Relaxed structures: Sr4As2ClBr

The Cl and Br atoms of Sr4As2ClBr were arranged in different patterns on the sites that they share. All patterns used one cell of 24 atoms with 6 of these sites, and the atoms and the lattice relaxed.

Sr4As2ClBr (P-1), P2/m order, relaxed in PBEsol (VASP) (doubtful: it relaxed to a cell whose proportions differ from the given one's by over 8%):
{"group": "P-1", "cell": {"a": 4.482, "b": 7.615, "c": 7.765, "alpha": 70.14, "beta": 89.99, "gamma": 89.99}, "sites": [["As", "1a", 0, 0, 0], ["As", "1f", 0.5, 0, 0.5], ["Br", "1e", 0.5, 0.5, 0], ["Cl", "1g", 0, 0.5, 0.5], ["Sr", "2i", 0, 0.2196, 0.2623], ["Sr", "2i", 0.5, 0.7788, 0.2425]]}

Sr4As2ClBr (started in P-1), P2/m order, relaxed in r2SCAN (VASP):
{"group": "P2/m", "cell": {"a": 7.719, "b": 4.535, "c": 7.855, "beta": 109.82}, "sites": [["As", "1a", 0, 0, 0], ["As", "1f", 0, 0.5, 0.5], ["Br", "1e", 0.5, 0.5, 0], ["Cl", "1g", 0.5, 0, 0.5], ["Sr", "2m", 0.2173, 0, 0.7371], ["Sr", "2n", 0.2189, 0.5, 0.2416]]}

Sr4As2ClBr (P1), relaxed in PBEsol (VASP) (doubtful: it relaxed to a cell whose proportions differ from the given one's by over 8%):
24
Lattice="2.589 -4.4842 -7.1605 -5.1748 -0.0024 -7.1631 2.5892 8.9633 -7.1569" pbc="T T T"
Sr 0.019 -0.013 -15.881
Sr 0.023 4.511 -15.929
As -2.574 4.499 -14.352
As -2.585 -0.006 -14.309
As 1.308 2.258 -14.35
As 5.165 4.46 -14.299
As 1.297 6.719 -14.309
Sr -1.272 2.27 -12.771
Sr -1.313 -2.268 -12.726
Sr 2.57 4.487 -12.724
Sr -1.274 6.709 -12.725
Br 0 0 -10.74
Br -3.875 2.242 -10.742
Br 3.88 2.232 -10.738
Cl 0.003 4.482 -10.748
Cl 0.005 8.959 -10.736
Sr 1.3 6.732 -8.78
Sr 1.294 -2.26 -8.719
Sr -2.607 -0.024 -8.722
Sr 1.278 2.247 -8.719
As -1.305 2.22 -7.142
Sr -0.003 -0.021 -5.563
Sr 0.005 4.491 -5.623
Cl 1.291 -2.24 -3.577

Sr4As2ClBr (P1), relaxed in r2SCAN (VASP):
24
Lattice="2.6187 -4.5363 -7.2597 -5.2346 -0.0026 -7.2623 2.6193 9.0676 -7.256" pbc="T T T"
Sr 0.017 -0.013 -16.086
Sr 0.022 4.562 -16.132
As -2.615 -0.006 -14.506
As 1.322 2.282 -14.549
As 5.227 4.514 -14.498
As 1.312 6.796 -14.505
Sr -1.288 2.295 -12.964
Sr -1.326 -2.293 -12.918
Sr 2.601 4.537 -12.918
Sr -1.291 6.786 -12.919
Br 0 -0.001 -10.888
Br -3.921 2.267 -10.89
Br 3.925 2.259 -10.889
Cl 0.003 4.533 -10.899
Cl 0.004 9.064 -10.883
Sr 1.316 6.811 -8.884
Sr 1.308 -2.285 -8.822
Sr -2.635 -0.022 -8.826
Sr 1.295 2.272 -8.825
As 2.63 4.551 -7.288
As -1.319 2.248 -7.242
Sr -0.004 -0.02 -5.656
Sr 0.006 4.543 -5.717
Cl 1.307 -2.266 -3.626
